Relaxed surfaces of SnZn2GeRu4 (P4/mmm)

Miller indices refer to the conventional cell with roughly a = 4.3 Å, c = 6.1 Å. A slab's termination, or an adsorbate's site, needn't be the most stable one. Unless it was free, the lattice is the bulk crystal's, which may come from another functional.

A (112) slab with H added as an adsorbate (4 Ge, 1 H, 16 Ru, 4 Sn and 8 Zn atoms), relaxed in RPBE with the first 16 atoms held:
33
Lattice="6.1697 0 0 0 8.7675 0 0 0 21.1228" pbc="T T F"
Zn 3.085 0.153 5.809
Sn 0 4.52 5.817
Zn 3.085 4.302 5.898
Ru 1.432 2.159 6.114
Ru 4.738 2.159 6.114
Ge 0 8.713 6.067
Ru 1.693 6.677 6.217
Ru 4.476 6.677 6.217
Ru 1.564 8.766 8.146
Ru 4.606 8.766 8.146
Sn 3.085 2.269 8.244
Ru 1.53 4.515 8.226
Ru 4.64 4.515 8.226
Zn 0 6.645 8.242
Zn 0 2.263 8.27
Ge 3.085 6.631 8.347
Ge 0 4.464 10.293
Sn 0 0.072 10.389
Zn 3.085 0.07 10.394
Zn 3.085 4.46 10.369
Ru 1.555 6.586 10.392
Ru 4.615 6.586 10.392
Ru 1.521 2.341 10.454
Ru 4.649 2.341 10.454
Ru 1.443 4.424 12.405
Ru 4.727 4.424 12.405
Ge 3.085 2.349 12.543
Ru 1.605 0.194 12.577
Ru 4.565 0.194 12.577
Zn 0 6.689 12.694
Zn 0 2.254 12.787
Sn 3.085 6.624 12.821
H 0 8.57 13.414

A (112) slab with OH added as an adsorbate (4 Ge, 1 H, 1 O, 16 Ru, 4 Sn and 8 Zn atoms), relaxed in RPBE with the first 16 atoms held:
34
Lattice="6.1697 0 0 0 8.7675 0 0 0 21.1228" pbc="T T F"
Zn 3.085 0.153 5.809
Sn 0 4.52 5.817
Zn 3.085 4.302 5.898
Ru 1.432 2.159 6.114
Ru 4.738 2.159 6.114
Ge 0 8.713 6.067
Ru 1.693 6.677 6.217
Ru 4.476 6.677 6.217
Ru 1.564 8.766 8.146
Ru 4.606 8.766 8.146
Sn 3.085 2.269 8.244
Ru 1.53 4.515 8.226
Ru 4.64 4.515 8.226
Zn 0 6.645 8.242
Zn 0 2.263 8.27
Ge 3.085 6.631 8.347
Zn 3.085 0.053 10.292
Ge 0 4.458 10.304
Sn 0 0.051 10.392
Zn 3.085 4.45 10.387
Ru 1.536 6.577 10.407
Ru 4.634 6.577 10.408
Ru 1.513 2.328 10.478
Ru 4.656 2.328 10.477
Ru 1.405 4.372 12.439
Ru 4.765 4.372 12.438
Ru 1.765 0.251 12.476
Ru 4.405 0.251 12.476
Ge 3.085 2.5 12.571
Sn 3.085 6.577 12.748
Zn 0 2.117 12.821
Zn 0 7.207 13.013
O 0 5.325 13.873
H 0.002 5.109 14.819

A (112) slab with OH added as an adsorbate (4 Ge, 1 H, 1 O, 16 Ru, 4 Sn and 8 Zn atoms), relaxed in RPBE with the first 16 atoms held:
34
Lattice="6.1697 0 0 0 8.7675 0 0 0 21.1228" pbc="T T F"
Zn 3.085 0.153 5.809
Sn 0 4.52 5.817
Zn 3.085 4.302 5.898
Ru 1.432 2.159 6.114
Ru 4.738 2.159 6.114
Ge 0 8.713 6.067
Ru 1.693 6.677 6.217
Ru 4.476 6.677 6.217
Ru 1.564 8.766 8.146
Ru 4.606 8.766 8.146
Sn 3.085 2.269 8.244
Ru 1.53 4.515 8.226
Ru 4.64 4.515 8.226
Zn 0 6.645 8.242
Zn 0 2.263 8.27
Ge 3.085 6.631 8.347
Ge 0.009 4.468 10.245
Zn 3.12 0.073 10.294
Sn 6.148 0.067 10.414
Zn 3.076 4.459 10.374
Ru 1.551 6.611 10.401
Ru 4.611 6.595 10.409
Ru 1.508 2.314 10.505
Ru 4.643 2.322 10.517
Ru 1.819 0.117 12.437
Ru 1.358 4.455 12.396
Ru 4.827 4.461 12.375
Ge 3.07 2.505 12.533
Ru 4.403 0.153 12.632
Zn 0.021 6.833 12.711
Zn 0.071 2.217 12.855
Sn 3.094 6.496 12.857
O 5.363 1.051 14.28
H 6.002 0.432 14.68

A (112) slab (4 Ge, 16 Ru, 4 Sn and 8 Zn atoms), relaxed in RPBE with the first 16 atoms held:
32
Lattice="6.1697 0 0 0 8.7675 0 0 0 21.1228" pbc="T T F"
Zn 3.085 0.153 5.809
Sn 0 4.52 5.817
Zn 3.085 4.302 5.898
Ru 1.432 2.159 6.114
Ru 4.738 2.159 6.114
Ge 0 8.713 6.067
Ru 1.693 6.677 6.217
Ru 4.476 6.677 6.217
Ru 1.564 8.766 8.146
Ru 4.606 8.766 8.146
Sn 3.085 2.269 8.244
Ru 1.53 4.515 8.226
Ru 4.64 4.515 8.226
Zn 0 6.645 8.242
Zn 0 2.263 8.27
Ge 3.085 6.631 8.347
Ge 0 4.467 10.276
Sn 0 0.072 10.373
Zn 3.085 0.071 10.353
Zn 3.085 4.461 10.377
Ru 1.551 6.591 10.402
Ru 4.619 6.591 10.402
Ru 1.527 2.336 10.483
Ru 4.643 2.336 10.483
Ru 1.396 4.453 12.403
Ru 4.774 4.453 12.402
Ru 1.649 0.201 12.505
Ru 4.522 0.201 12.505
Ge 3.085 2.417 12.563
Zn 0 6.828 12.73
Zn 0 2.207 12.808
Sn 3.085 6.609 12.816
